Relaxed surfaces of Zr2Pt2In (P4/mbm)

Miller indices refer to the conventional cell with roughly a = 7.5 Å, c = 3.5 Å. A slab's termination, or an adsorbate's site, needn't be the most stable one. Unless it was free, the lattice is the bulk crystal's, which may come from another functional.

A (201) slab with C added as an adsorbate (1 C, 6 In, 12 Pt and 12 Zr atoms), relaxed in RPBE with the first 16 atoms held:
31
Lattice="7.6665 0 0 0 10.2973 0 0 0 21.4482" pbc="T T F"
Pt 4.903 4.132 6.442
Pt 6.596 9.28 6.442
Zr 5.045 1.31 6.699
Zr 6.455 6.459 6.699
In 0.015 3.425 6.859
In 3.818 8.574 6.859
Zr 1.371 0.309 7.443
Zr 2.462 5.458 7.443
Pt 2.747 2.661 7.499
Pt 1.086 7.81 7.499
Pt 6.67 1.33 8.809
Pt 4.829 6.479 8.809
Zr 5.119 3.632 9.053
Zr 6.38 8.781 9.053
In 3.833 0.588 9.474
In 0 5.737 9.474
Zr 1.255 2.796 9.801
Zr 2.594 7.917 9.823
Pt 2.827 5.084 10.205
Pt 1.019 10.2 10.188
Pt 4.941 8.731 11.396
Pt 6.548 3.626 11.452
Zr 5.209 5.989 11.517
Zr 6.313 0.792 11.617
In 3.81 2.91 12.073
Zr 1.137 4.972 12.276
In 7.643 8.075 12.336
C 0.536 0.073 12.413
Pt 1.118 2.197 12.396
Pt 2.771 7.218 12.429
Zr 2.652 10.017 12.451

A (201) slab with C added as an adsorbate (1 C, 6 In, 12 Pt and 12 Zr atoms), relaxed in RPBE with the first 16 atoms held:
31
Lattice="7.6665 0 0 0 10.2973 0 0 0 21.4482" pbc="T T F"
Pt 4.903 4.132 6.442
Pt 6.596 9.28 6.442
Zr 5.045 1.31 6.699
Zr 6.455 6.459 6.699
In 0.015 3.425 6.859
In 3.818 8.574 6.859
Zr 1.371 0.309 7.443
Zr 2.462 5.458 7.443
Pt 2.747 2.661 7.499
Pt 1.086 7.81 7.499
Pt 6.67 1.33 8.809
Pt 4.829 6.479 8.809
Zr 5.119 3.632 9.053
Zr 6.38 8.781 9.053
In 3.833 0.588 9.474
In 0 5.737 9.474
Zr 1.236 2.731 9.874
Zr 2.533 7.828 9.904
Pt 1.017 10.134 10.104
Pt 2.839 5.004 10.158
Pt 6.567 3.731 11.444
Zr 5.18 6.081 11.523
Pt 4.895 8.841 11.468
Zr 6.435 0.95 11.57
C 4.339 0.641 11.899
In 7.592 8.063 12.061
In 3.887 3.01 12.225
Zr 1.153 5.131 12.257
Zr 2.44 10.193 12.382
Pt 1.121 2.369 12.535
Pt 2.749 7.325 12.518

A (201) slab (6 In, 12 Pt and 12 Zr atoms), relaxed in RPBE with the first 16 atoms held:
30
Lattice="7.6665 0 0 0 10.2973 0 0 0 21.4482" pbc="T T F"
Pt 4.903 4.132 6.442
Pt 6.596 9.28 6.442
Zr 5.045 1.31 6.699
Zr 6.455 6.459 6.699
In 0.015 3.425 6.859
In 3.818 8.574 6.859
Zr 1.371 0.309 7.443
Zr 2.462 5.458 7.443
Pt 2.747 2.661 7.499
Pt 1.086 7.81 7.499
Pt 6.67 1.33 8.809
Pt 4.829 6.479 8.809
Zr 5.119 3.632 9.053
Zr 6.38 8.781 9.053
In 3.833 0.588 9.474
In 0 5.737 9.474
Zr 1.269 2.751 9.834
Zr 2.565 7.902 9.831
Pt 2.842 5.07 10.21
Pt 0.989 10.216 10.211
Zr 6.278 0.874 11.504
Pt 6.575 3.663 11.455
Zr 5.221 6.023 11.504
Pt 4.925 8.811 11.453
In 3.83 2.917 12.076
In 0.001 8.062 12.081
Zr 1.185 4.998 12.276
Zr 2.649 10.146 12.275
Pt 1.08 2.177 12.45
Pt 2.752 7.328 12.449
